Relaxed structures from a DFT study of Cl substituting for Al at the Σ5 (310)[001] symmetric tilt grain boundary in θ-CuAl2

They can include metastable forms and reference structures, such as a clean host or a free molecule. Learned potentials proposed many of the starting structures, and made any amorphous part.

A periodic cell (Al111ClCu56), relaxed in r2SCAN with the first 28 atoms held:
168
Lattice="9.5995 0 0 -2.3999 9.4891 0 0 0 26.7024" pbc="T T T"
Cu 1.197 1.057 0
Cu 3.603 1.057 0
Cu 5.996 1.057 0
Cu 8.403 1.057 0
Al 0 3.394 0
Al 4.8 3.394 0
Al 2.4 5.23 0
Al 7.2 5.23 0
Al 0 6.384 0
Al 4.8 6.384 0
Al 2.4 8.301 0
Al 7.2 8.301 0
Al 0 8.804 1.514
Al 4.8 8.804 1.514
Al 2.4 2.554 1.641
Al 7.2 2.554 1.641
Cu -1.173 4.744 1.987
Cu 1.174 4.744 1.987
Cu 3.627 4.744 1.987
Cu 5.973 4.744 1.987
Cu -1.173 4.744 24.716
Cu 1.174 4.744 24.716
Cu 3.627 4.744 24.716
Cu 5.973 4.744 24.716
Al 2.4 2.554 25.062
Al 7.2 2.554 25.062
Al 0 8.804 25.188
Al 4.8 8.804 25.188
Al 0.002 0.73 2.244
Al 4.801 0.73 2.243
Al 2.396 6.95 2.274
Al 7.2 6.951 2.273
Al -0.007 3.115 3.52
Al 4.797 3.116 3.522
Al -0.003 6.306 3.615
Al 4.8 6.306 3.613
Cu -1.198 8.565 3.791
Cu 1.192 8.568 3.791
Cu 3.6 8.564 3.788
Cu 5.993 8.566 3.788
Al 2.396 1.312 4.075
Al 7.198 1.309 4.08
Al 2.395 4.497 4.217
Al 7.198 4.505 4.216
Al 2.382 6.941 5.371
Al 7.187 6.937 5.381
Al -0.008 0.596 5.463
Al 4.795 0.597 5.465
Cu 1.193 2.831 5.734
Cu 3.59 2.83 5.735
Cu 5.994 2.837 5.735
Cu 8.389 2.837 5.736
Al -0.015 5.078 6.003
Al 4.786 5.077 6
Al 4.789 8.285 6.044
Al -0.016 8.294 6.056
Al 2.385 1.21 7.311
Al 7.184 1.194 7.277
Al 2.384 4.402 7.353
Al 7.182 4.402 7.372
Cu -1.222 6.652 7.624
Cu 1.177 6.653 7.603
Cu 3.578 6.658 7.596
Cu 5.977 6.652 7.618
Al 2.37 8.888 7.885
Al 7.187 8.888 7.876
Al -0.011 2.548 7.966
Al 4.78 2.555 7.968
Al -0.039 4.993 9.137
Al 4.783 4.998 9.135
Al 4.772 8.178 9.249
Al -0.023 8.16 9.269
Cu 5.986 0.92 9.518
Cu 8.37 0.912 9.52
Cu 1.178 0.919 9.579
Cu 3.573 0.928 9.577
Al 2.377 3.186 9.747
Al 7.173 3.188 9.755
Al 2.38 6.381 9.808
Al 7.168 6.337 9.85
Al -0.077 2.532 11.032
Al 4.826 2.532 11.034
Al 7.136 8.738 11.099
Al 2.407 8.751 11.097
Cu 1.185 4.77 11.303
Cu 3.561 4.775 11.307
Cu 5.992 4.722 11.438
Cu 8.351 4.719 11.43
Al 2.375 0.421 11.737
Al -0.03 6.904 11.705
Al 4.782 6.915 11.677
Al 7.173 0.636 11.782
Al -0.216 1.135 13.353
Al 4.958 1.121 13.352
Cl 2.374 2.242 13.359
Al 7.17 3.149 13.352
Al 0.168 4.046 13.355
Al 4.567 4.037 13.352
Al 2.358 5.975 13.352
Al 7.176 6.075 13.35
Cu 3.572 8.336 13.352
Cu -1.247 8.403 13.354
Cu 1.193 8.38 13.354
Cu 5.956 8.369 13.351
Al 7.171 0.635 14.922
Al 2.37 0.42 14.97
Al -0.035 6.905 15.008
Al 4.781 6.915 15.026
Cu 5.988 4.722 15.266
Cu 8.347 4.723 15.274
Cu 1.181 4.774 15.402
Cu 3.557 4.776 15.398
Al 7.132 8.74 15.607
Al 2.404 8.758 15.608
Al -0.081 2.537 15.674
Al 4.822 2.532 15.674
Al 7.166 6.335 16.858
Al 2.374 6.382 16.896
Al 2.368 3.186 16.958
Al 7.169 3.19 16.952
Cu 1.172 0.921 17.124
Cu 3.567 0.929 17.129
Cu 5.981 0.92 17.187
Cu 8.364 0.915 17.184
Al -0.025 8.165 17.442
Al 4.772 8.181 17.453
Al -0.043 4.998 17.568
Al 4.783 4.998 17.571
Al -0.013 2.551 18.737
Al 4.777 2.555 18.735
Al 2.362 8.89 18.822
Al 7.182 8.889 18.828
Cu -1.223 6.654 19.084
Cu 1.175 6.653 19.103
Cu 3.576 6.66 19.108
Cu 5.973 6.653 19.087
Al 7.181 4.404 19.332
Al 2.381 1.207 19.394
Al 7.181 1.195 19.427
Al 2.385 4.403 19.352
Al -0.015 8.296 20.647
Al -0.019 5.079 20.705
Al 4.782 5.077 20.704
Al 4.791 8.286 20.66
Cu 1.191 2.832 20.969
Cu 3.589 2.828 20.968
Cu 5.993 2.839 20.969
Cu 8.387 2.837 20.965
Al -0.007 0.596 21.24
Al 4.793 0.597 21.239
Al 2.38 6.943 21.333
Al 7.184 6.936 21.323
Al 2.397 4.496 22.486
Al 7.199 4.505 22.487
Al 2.392 1.311 22.629
Al 7.194 1.308 22.621
Cu -1.198 8.564 22.912
Cu 1.191 8.567 22.915
Cu 3.6 8.564 22.915
Cu 5.993 8.566 22.918
Al -0.001 6.305 23.089
Al 4.802 6.307 23.089
Al -0.006 3.12 23.181
Al 4.798 3.119 23.181
Al 2.398 6.949 24.43
Al 7.198 6.949 24.431
Al 0.001 0.73 24.457
Al 4.801 0.729 24.459

A periodic cell (Al111ClCu56), relaxed in r2SCAN with the first 28 atoms held:
168
Lattice="9.5995 0 0 -2.3999 9.4891 0 0 0 26.7024" pbc="T T T"
Cu 1.197 1.057 0
Cu 3.603 1.057 0
Cu 5.996 1.057 0
Cu 8.403 1.057 0
Al 0 3.394 0
Al 4.8 3.394 0
Al 2.4 5.23 0
Al 7.2 5.23 0
Al 0 6.384 0
Al 4.8 6.384 0
Al 2.4 8.301 0
Al 7.2 8.301 0
Al 0 8.804 1.514
Al 4.8 8.804 1.514
Al 2.4 2.554 1.641
Al 7.2 2.554 1.641
Cu -1.173 4.744 1.987
Cu 1.174 4.744 1.987
Cu 3.627 4.744 1.987
Cu 5.973 4.744 1.987
Cu -1.173 4.744 24.716
Cu 1.174 4.744 24.716
Cu 3.627 4.744 24.716
Cu 5.973 4.744 24.716
Al 2.4 2.554 25.062
Al 7.2 2.554 25.062
Al 0 8.804 25.188
Al 4.8 8.804 25.188
Al 0.002 0.732 2.239
Al 4.796 0.732 2.242
Al 7.193 6.948 2.271
Al 2.393 6.95 2.27
Al -0.011 3.116 3.513
Al 4.787 3.115 3.515
Al -0.005 6.308 3.609
Al 4.791 6.311 3.606
Cu -1.207 8.567 3.78
Cu 1.185 8.57 3.787
Cu 3.59 8.565 3.781
Cu 5.982 8.573 3.777
Al 2.388 1.309 4.077
Al 7.18 1.31 4.075
Al 2.39 4.495 4.211
Al 7.189 4.501 4.213
Al 2.365 6.933 5.361
Al 7.169 6.951 5.354
Al -0.019 0.599 5.451
Al 4.78 0.598 5.466
Cu 1.176 2.833 5.726
Cu 3.571 2.829 5.734
Cu 5.977 2.841 5.723
Cu 8.376 2.83 5.727
Al -0.032 5.079 5.984
Al 4.758 5.08 5.981
Al -0.029 8.302 6.041
Al 4.766 8.303 6.029
Al 2.362 1.202 7.304
Al 7.151 1.204 7.289
Al 2.352 4.418 7.333
Al 7.163 4.418 7.33
Cu -1.242 6.665 7.574
Cu 1.148 6.66 7.598
Cu 3.544 6.667 7.584
Cu 5.95 6.671 7.568
Al 4.762 2.55 7.942
Al 2.335 8.902 7.893
Al 7.161 8.896 7.866
Al -0.045 2.559 7.96
Al -0.059 5.003 9.12
Al 4.711 5.021 9.072
Al 4.743 8.19 9.196
Al -0.055 8.181 9.25
Cu 8.344 0.928 9.528
Cu 1.144 0.928 9.55
Cu 3.529 0.937 9.603
Cu 5.938 0.927 9.558
Al 2.274 3.193 9.724
Al 7.156 3.199 9.713
Al 2.317 6.377 9.819
Al 7.158 6.384 9.758
Al 4.729 2.685 10.836
Al -0.081 2.508 11.091
Al 2.264 8.741 11.118
Al 7.229 8.729 11.073
Cu 5.933 4.857 11.242
Cu 8.288 4.753 11.316
Cu 1.122 4.728 11.389
Cu 3.474 4.732 11.352
Al 7.171 0.255 11.635
Al 4.666 6.942 11.616
Al -0.078 6.924 11.709
Al 2.305 0.724 11.887
Cl 5.328 1.983 13.034
Al -0.194 4.16 13.341
Al 4.793 4.519 13.326
Al 7.154 6.014 13.323
Al 2.287 6.097 13.343
Cu 5.93 8.328 13.348
Cu -1.291 8.422 13.35
Cu 1.118 8.427 13.34
Al -0.227 1.148 13.377
Al 2.296 3.207 13.363
Cu 3.508 8.337 13.353
Al 7.237 2.901 14.263
Al 2.336 0.697 14.816
Al 7.205 0.338 15.036
Al -0.055 6.945 14.986
Al 4.708 6.922 15.063
Cu 1.175 4.735 15.302
Cu 3.519 4.694 15.325
Cu 5.989 4.771 15.39
Cu 8.369 4.786 15.43
Al 2.3 8.746 15.557
Al 7.225 8.742 15.633
Al 0.037 2.52 15.688
Al 4.794 2.675 15.918
Al 2.387 6.376 16.865
Al 7.182 6.386 16.913
Al 2.336 3.202 17.011
Cu 3.585 0.925 17.099
Al 7.256 3.19 17.1
Cu 1.214 0.909 17.172
Cu 5.997 0.899 17.16
Cu 8.408 0.907 17.212
Al 0.006 8.171 17.44
Al 4.804 8.174 17.48
Al 0.011 4.997 17.603
Al 4.772 5.009 17.6
Al 0.016 2.537 18.769
Al 4.816 2.537 18.76
Al 2.388 8.875 18.803
Al 7.214 8.882 18.851
Cu 3.601 6.645 19.103
Cu 6.002 6.647 19.12
Cu -1.191 6.666 19.114
Cu 1.202 6.653 19.094
Al 2.415 1.191 19.411
Al 7.208 1.178 19.442
Al 2.394 4.41 19.377
Al 7.22 4.438 19.428
Al 0.016 5.075 20.718
Al 4.795 5.074 20.727
Al 0.011 8.29 20.66
Al 4.803 8.274 20.669
Cu 1.213 2.824 20.99
Cu 3.608 2.822 20.965
Cu 6.011 2.826 20.975
Cu 8.414 2.827 20.995
Al 4.812 0.581 21.229
Al 0.009 0.594 21.259
Al 2.401 6.921 21.334
Al 7.207 6.936 21.344
Al 2.408 4.49 22.494
Al 7.206 4.493 22.496
Al 2.415 1.298 22.627
Al 7.204 1.297 22.63
Cu -1.187 8.562 22.921
Cu 1.204 8.559 22.916
Cu 3.61 8.558 22.919
Cu 6.003 8.558 22.924
Al 0.007 6.303 23.09
Al 4.806 6.304 23.098
Al 0.01 3.111 23.202
Al 4.805 3.115 23.188
Al 2.404 6.945 24.434
Al 7.204 6.945 24.433
Al 0.008 0.724 24.464
Al 4.804 0.727 24.456

A periodic cell (Al111ClCu56), relaxed in r2SCAN with the first 28 atoms held:
168
Lattice="9.5995 0 0 -2.3999 9.4891 0 0 0 26.7024" pbc="T T T"
Cu 1.197 1.057 0
Cu 3.603 1.057 0
Cu 5.996 1.057 0
Cu 8.403 1.057 0
Al 0 3.394 0
Al 4.8 3.394 0
Al 2.4 5.23 0
Al 7.2 5.23 0
Al 0 6.384 0
Al 4.8 6.384 0
Al 2.4 8.301 0
Al 7.2 8.301 0
Al 0 8.804 1.514
Al 4.8 8.804 1.514
Al 2.4 2.554 1.641
Al 7.2 2.554 1.641
Cu -1.173 4.744 1.987
Cu 1.174 4.744 1.987
Cu 3.627 4.744 1.987
Cu 5.973 4.744 1.987
Cu -1.173 4.744 24.716
Cu 1.174 4.744 24.716
Cu 3.627 4.744 24.716
Cu 5.973 4.744 24.716
Al 2.4 2.554 25.062
Al 7.2 2.554 25.062
Al 0 8.804 25.188
Al 4.8 8.804 25.188
Al 0 0.734 2.244
Al 4.797 0.73 2.24
Al 2.394 6.947 2.271
Al 7.194 6.946 2.274
Al -0.014 3.118 3.511
Al 4.787 3.116 3.499
Al -0.006 6.306 3.612
Al 4.794 6.304 3.612
Cu -1.207 8.563 3.782
Cu 1.181 8.565 3.776
Cu 3.594 8.564 3.776
Cu 5.988 8.567 3.789
Al 2.379 1.309 4.066
Al 7.186 1.317 4.065
Al 2.383 4.511 4.204
Al 7.189 4.517 4.206
Al -0.01 0.616 5.44
Al 4.775 0.621 5.414
Al 2.366 6.95 5.37
Al 7.173 6.94 5.387
Cu 3.566 2.845 5.698
Cu 1.172 2.853 5.729
Cu 5.975 2.855 5.706
Cu 8.374 2.85 5.719
Al -0.038 5.1 5.999
Al 4.767 5.082 6.003
Al -0.031 8.289 6.04
Al 4.773 8.3 6.018
Al 7.175 1.237 7.246
Al 2.355 1.221 7.274
Al 2.359 4.404 7.323
Al 7.163 4.432 7.323
Cu -1.243 6.677 7.633
Cu 1.148 6.669 7.622
Cu 3.552 6.657 7.59
Cu 5.959 6.663 7.632
Al 2.294 8.944 7.797
Al 4.745 2.59 7.919
Al 7.249 8.929 7.862
Al -0.05 2.543 7.966
Al 4.788 8.387 8.899
Al -0.121 4.971 9.141
Al 4.774 4.965 9.129
Al -0.042 8.179 9.315
Cu 3.551 0.94 9.49
Cu 5.97 1.045 9.453
Cu 1.162 0.933 9.585
Cu 8.348 0.939 9.589
Al 2.351 3.16 9.719
Al 7.184 3.225 9.726
Al 2.317 6.083 9.699
Al 7.15 6.404 9.883
Cl 3.348 7.94 10.795
Al 4.756 2.469 11.049
Al -0.034 2.54 11.111
Al 7.125 8.777 11.15
Cu 3.541 4.646 11.409
Cu 1.188 4.739 11.377
Cu 5.981 4.703 11.375
Cu 8.329 4.739 11.407
Al 2.483 0.47 11.78
Al -0.049 6.923 11.75
Al 7.239 0.871 11.935
Al 4.877 6.712 12.122
Al 4.772 1.082 13.325
Al 0.069 1.166 13.379
Al 2.338 3.028 13.381
Al 4.786 4.015 13.368
Al 0.004 4.308 13.384
Al 2.364 6.026 13.441
Al 7.246 6.059 13.433
Cu -1.218 8.396 13.41
Cu 5.981 8.456 13.395
Al 7.264 3.107 13.532
Cu 1.19 8.355 13.457
Cu 3.591 8.397 13.554
Al 2.39 0.645 14.908
Al 7.212 0.683 14.929
Al -0.021 6.896 15.065
Al 4.835 6.875 15.077
Cu 6.009 4.683 15.346
Cu 1.227 4.701 15.386
Cu 3.578 4.675 15.357
Cu 8.365 4.703 15.39
Al 4.785 2.455 15.631
Al 7.183 8.744 15.641
Al -0.008 2.504 15.655
Al 2.358 8.732 15.692
Al 2.403 6.31 16.899
Al 7.184 6.334 16.891
Al 2.395 3.145 16.999
Al 7.182 3.146 17.002
Cu 1.193 0.897 17.184
Cu 3.582 0.902 17.192
Cu 5.995 0.9 17.184
Cu 8.389 0.898 17.198
Al -0.013 8.162 17.481
Al 4.796 8.168 17.477
Al -0.011 4.962 17.603
Al 4.795 4.951 17.592
Al -0.006 2.53 18.758
Al 4.799 2.528 18.764
Al 2.391 8.86 18.844
Al 7.191 8.868 18.863
Cu -1.208 6.631 19.109
Cu 1.192 6.626 19.115
Cu 3.596 6.628 19.104
Cu 5.993 6.622 19.107
Al 2.395 1.177 19.438
Al 7.196 1.179 19.443
Al 2.398 4.388 19.377
Al 7.199 4.384 19.375
Al -0.005 5.055 20.721
Al 4.796 5.053 20.719
Al -0.006 8.265 20.668
Al 4.801 8.262 20.663
Cu 1.202 2.815 20.988
Cu 3.598 2.811 20.988
Cu 6.002 2.815 20.991
Cu 8.401 2.812 20.993
Al 0.005 0.581 21.265
Al 4.803 0.582 21.251
Al 2.397 6.919 21.339
Al 7.196 6.92 21.342
Al 2.404 4.484 22.496
Al 7.202 4.486 22.496
Al 2.403 1.29 22.637
Al 7.202 1.29 22.64
Cu 3.607 8.549 22.919
Cu 5.998 8.549 22.926
Cu -1.191 8.551 22.925
Cu 1.2 8.552 22.922
Al 0.004 6.298 23.092
Al 4.803 6.295 23.088
Al 0 3.108 23.201
Al 4.8 3.108 23.199
Al 2.402 6.941 24.437
Al 7.203 6.941 24.437
Al 0.003 0.719 24.461
Al 4.805 0.718 24.46

A periodic cell (Al111ClCu56), relaxed in r2SCAN with the first 28 atoms held:
168
Lattice="9.5995 0 0 -2.3999 9.4891 0 0 0 26.7024" pbc="T T T"
Cu 1.197 1.057 0
Cu 3.603 1.057 0
Cu 5.996 1.057 0
Cu 8.403 1.057 0
Al 0 3.394 0
Al 4.8 3.394 0
Al 2.4 5.23 0
Al 7.2 5.23 0
Al 0 6.384 0
Al 4.8 6.384 0
Al 2.4 8.301 0
Al 7.2 8.301 0
Al 0 8.804 1.514
Al 4.8 8.804 1.514
Al 2.4 2.554 1.641
Al 7.2 2.554 1.641
Cu -1.173 4.744 1.987
Cu 1.174 4.744 1.987
Cu 3.627 4.744 1.987
Cu 5.973 4.744 1.987
Cu -1.173 4.744 24.716
Cu 1.174 4.744 24.716
Cu 3.627 4.744 24.716
Cu 5.973 4.744 24.716
Al 2.4 2.554 25.062
Al 7.2 2.554 25.062
Al 0 8.804 25.188
Al 4.8 8.804 25.188
Al 0 0.722 2.242
Al 4.8 0.721 2.246
Al 2.397 6.94 2.27
Al 7.197 6.941 2.271
Al -0.008 3.107 3.501
Al 4.788 3.109 3.506
Al -0.004 6.291 3.618
Al 4.794 6.294 3.612
Cu -1.201 8.55 3.785
Cu 1.186 8.548 3.778
Cu 3.594 8.544 3.785
Cu 5.988 8.553 3.777
Al 2.393 1.293 4.061
Al 7.187 1.294 4.055
Al 2.392 4.487 4.208
Al 7.195 4.481 4.203
Al -0.01 0.591 5.435
Al 4.777 0.581 5.437
Al 2.371 6.918 5.381
Al 7.18 6.919 5.361
Cu 1.186 2.82 5.713
Cu 3.575 2.809 5.721
Cu 5.976 2.806 5.716
Cu 8.384 2.818 5.712
Al 4.762 5.044 5.989
Al -0.024 5.064 5.998
Al -0.026 8.262 6.045
Al 4.775 8.264 6.02
Al 2.369 1.184 7.286
Al 7.173 1.193 7.263
Al 2.367 4.386 7.332
Al 7.169 4.355 7.311
Cu -1.237 6.646 7.621
Cu 1.16 6.629 7.622
Cu 3.56 6.616 7.624
Cu 5.96 6.603 7.569
Al 7.2 8.895 7.821
Al -0.022 2.529 7.939
Al 2.275 8.882 7.853
Al 4.768 2.485 7.955
Al 4.72 8.33 8.914
Al 0.064 4.932 9.141
Al 4.695 4.872 9.126
Al -0.04 8.137 9.309
Cu 1.183 0.906 9.53
Cu 8.367 0.949 9.533
Cu 3.556 0.894 9.571
Cu 5.964 0.886 9.577
Al 7.209 5.922 9.648
Al 7.16 3.128 9.728
Al 2.382 3.159 9.748
Al 2.355 6.355 9.874
Cl 5.802 7.422 10.82
Al -0.025 2.505 11.062
Al 2.356 8.748 11.144
Al 4.753 2.455 11.154
Al -2.294 9.11 11.273
Cu 5.984 4.546 11.443
Cu 1.195 4.689 11.405
Cu 3.558 4.675 11.398
Cu 8.353 4.696 11.415
Al -0.046 6.919 11.706
Al 2.46 0.801 11.92
Al 7.125 0.771 11.922
Al 4.77 5.673 13.223
Al 2.174 6.089 13.316
Al 4.811 1.087 13.427
Al 2.724 3.246 13.421
Al 6.848 3.185 13.443
Al -0.016 3.958 13.381
Al 7.396 6.05 13.411
Cu 3.59 8.311 13.409
Cu -1.23 8.435 13.388
Cu 1.172 8.418 13.385
Al -0.063 1.19 13.45
Cu 5.974 8.389 13.527
Al 2.39 0.725 14.885
Al 7.159 0.677 14.926
Al -0.01 6.941 15.051
Cu 8.364 4.741 15.34
Cu 1.217 4.751 15.324
Cu 3.585 4.8 15.285
Cu 5.984 4.794 15.289
Al 4.769 7.108 15.364
Al 4.787 2.598 15.576
Al 2.359 8.774 15.65
Al -0.003 2.576 15.725
Al 7.217 8.788 15.685
Al 2.386 6.361 16.894
Al 7.191 6.357 16.894
Al 2.42 3.236 16.958
Al 7.158 3.232 16.966
Cu 1.206 0.964 17.172
Cu 3.59 0.972 17.155
Cu 5.98 0.985 17.17
Cu 8.385 0.982 17.191
Al -0.005 8.213 17.448
Al -0.009 5.005 17.57
Al 4.783 5.021 17.565
Al 4.787 8.326 17.677
Al 4.796 2.595 18.744
Al 0.003 2.59 18.763
Al 2.359 8.927 18.848
Al 7.222 8.921 18.854
Cu -1.204 6.673 19.097
Cu 1.189 6.674 19.093
Cu 3.586 6.669 19.127
Cu 5.997 6.667 19.123
Al 2.399 1.221 19.422
Al 7.189 1.233 19.437
Al 2.399 4.425 19.361
Al 7.195 4.423 19.363
Al -0.003 5.092 20.708
Al 4.793 5.087 20.713
Al -0.002 8.309 20.663
Al 4.798 8.308 20.675
Cu 3.6 2.847 20.98
Cu 6 2.85 20.983
Cu 8.399 2.849 20.983
Cu 1.205 2.852 20.982
Al 0.008 0.615 21.26
Al 4.8 0.61 21.26
Al 2.387 6.949 21.341
Al 7.205 6.949 21.34
Al 2.4 4.509 22.494
Al 7.204 4.51 22.494
Al 2.402 1.313 22.63
Al 7.204 1.314 22.63
Cu -1.192 8.571 22.921
Cu 1.199 8.571 22.925
Cu 3.609 8.57 22.924
Cu 5.999 8.569 22.924
Al 0.005 6.311 23.091
Al 4.804 6.312 23.097
Al 0.001 3.121 23.192
Al 4.802 3.122 23.192
Al 2.402 6.948 24.433
Al 7.204 6.949 24.433
Al 0.004 0.731 24.463
Al 4.801 0.731 24.462

A periodic cell (Al111ClCu56), relaxed in r2SCAN with the first 28 atoms held:
168
Lattice="9.5995 0 0 -2.3999 9.4891 0 0 0 26.7024" pbc="T T T"
Cu 1.197 1.057 0
Cu 3.603 1.057 0
Cu 5.996 1.057 0
Cu 8.403 1.057 0
Al 0 3.394 0
Al 4.8 3.394 0
Al 2.4 5.23 0
Al 7.2 5.23 0
Al 0 6.384 0
Al 4.8 6.384 0
Al 2.4 8.301 0
Al 7.2 8.301 0
Al 0 8.804 1.514
Al 4.8 8.804 1.514
Al 2.4 2.554 1.641
Al 7.2 2.554 1.641
Cu -1.173 4.744 1.987
Cu 1.174 4.744 1.987
Cu 3.627 4.744 1.987
Cu 5.973 4.744 1.987
Cu -1.173 4.744 24.716
Cu 1.174 4.744 24.716
Cu 3.627 4.744 24.716
Cu 5.973 4.744 24.716
Al 2.4 2.554 25.062
Al 7.2 2.554 25.062
Al 0 8.804 25.188
Al 4.8 8.804 25.188
Al 0 0.733 2.241
Al 4.799 0.748 2.238
Al 2.396 6.945 2.276
Al 7.201 6.948 2.265
Al -0.007 3.112 3.513
Al 4.791 3.124 3.523
Al -0.007 6.313 3.603
Al 4.801 6.306 3.606
Cu -1.201 8.567 3.78
Cu 1.192 8.578 3.771
Cu 3.606 8.576 3.76
Cu 5.993 8.559 3.776
Al 2.394 1.323 4.07
Al 7.197 1.31 4.067
Al 2.396 4.492 4.207
Al 7.194 4.5 4.214
Al 2.411 6.95 5.322
Al -0.015 0.593 5.443
Al 4.793 0.628 5.417
Al 7.19 6.936 5.38
Cu 1.19 2.832 5.734
Cu 5.991 2.844 5.737
Cu 8.38 2.817 5.727
Cu 3.59 2.859 5.746
Al -0.048 5.049 5.969
Al 4.785 5.091 5.998
Al -0.019 8.314 6.011
Al 4.795 8.272 6.022
Al 2.415 1.235 7.277
Al 7.163 1.183 7.286
Al 2.381 4.439 7.35
Al 7.155 4.391 7.355
Cu 1.174 6.632 7.466
Cu -1.218 6.618 7.623
Cu 5.969 6.624 7.624
Cu 3.571 6.679 7.574
Al 2.449 8.928 7.781
Al -0.024 2.421 7.933
Al 7.082 8.872 7.851
Al 4.794 2.607 7.997
Al -0.047 8.368 8.864
Al -0.112 4.809 9.053
Al 4.649 5.089 9.222
Al 4.766 8.119 9.308
Cu 5.992 0.899 9.546
Cu 1.192 0.897 9.58
Cu 3.59 0.947 9.553
Cu 8.376 0.866 9.572
Al 7.167 3.146 9.748
Al 2.398 3.188 9.758
Al 7.191 6.307 9.847
Cl 1.37 7.062 10.318
Al -0.04 2.461 11.09
Al 4.791 2.502 11.126
Al 7.187 8.687 11.116
Al 2.45 9.005 11.239
Cu 1.208 4.582 11.438
Cu 6.002 4.68 11.403
Cu 8.359 4.679 11.37
Cu 3.544 4.68 11.453
Al 4.801 6.883 11.739
Al 2.382 0.721 11.874
Al 7.242 0.697 11.879
Al -0.15 6.734 12.09
Al -0.009 1.161 13.397
Al 4.81 1.195 13.44
Al 7.161 3.071 13.422
Al -0.033 4.154 13.4
Al 4.782 4.232 13.413
Al 2.394 6.043 13.415
Al 7.098 6.045 13.429
Cu -1.223 8.441 13.386
Cu 1.183 8.431 13.407
Cu 3.575 8.394 13.364
Cu 5.984 8.396 13.376
Al 2.39 3.076 13.47
Al 7.191 0.628 14.908
Al 2.385 0.674 14.912
Al 4.763 6.92 15.025
Al -0.029 6.913 15.056
Cu 1.191 4.721 15.387
Cu 3.539 4.739 15.391
Cu 5.995 4.735 15.402
Cu 8.342 4.707 15.373
Al 2.378 8.742 15.634
Al 7.179 8.739 15.631
Al -0.014 2.512 15.671
Al 4.77 2.548 15.696
Al 2.367 6.36 16.905
Al 7.182 6.353 16.904
Al 2.367 3.163 17.008
Al 7.175 3.163 17.013
Cu 1.187 0.897 17.177
Cu 3.577 0.911 17.183
Cu 5.982 0.909 17.169
Cu 8.375 0.907 17.175
Al -0.018 8.169 17.478
Al 4.776 8.169 17.46
Al -0.026 4.972 17.605
Al 4.77 4.982 17.612
Al -0.009 2.531 18.756
Al 4.79 2.543 18.76
Al 2.38 8.878 18.845
Al 7.18 8.875 18.846
Cu -1.219 6.64 19.113
Cu 1.18 6.641 19.118
Cu 5.978 6.646 19.112
Cu 3.581 6.651 19.115
Al 2.388 1.183 19.435
Al 7.186 1.187 19.429
Al 2.389 4.4 19.379
Al 7.186 4.399 19.381
Al -0.013 5.061 20.722
Al 4.787 5.063 20.72
Al -0.01 8.276 20.669
Al 4.792 8.281 20.669
Cu 1.197 2.821 20.989
Cu 3.594 2.818 20.985
Cu 5.998 2.822 20.991
Cu 8.394 2.817 20.986
Al 0.001 0.584 21.255
Al 4.8 0.588 21.256
Al 2.39 6.928 21.344
Al 7.187 6.929 21.342
Al 2.403 4.488 22.495
Al 7.199 4.49 22.496
Al 2.399 1.297 22.639
Al 7.198 1.296 22.638
Cu -1.196 8.556 22.923
Cu 1.196 8.557 22.926
Cu 3.604 8.555 22.924
Cu 5.995 8.557 22.925
Al -0.001 6.301 23.092
Al 4.802 6.3 23.091
Al -0.003 3.112 23.198
Al 4.798 3.111 23.197
Al 2.399 6.942 24.436
Al 7.2 6.944 24.436
Al 0.001 0.723 24.462
Al 4.801 0.723 24.461
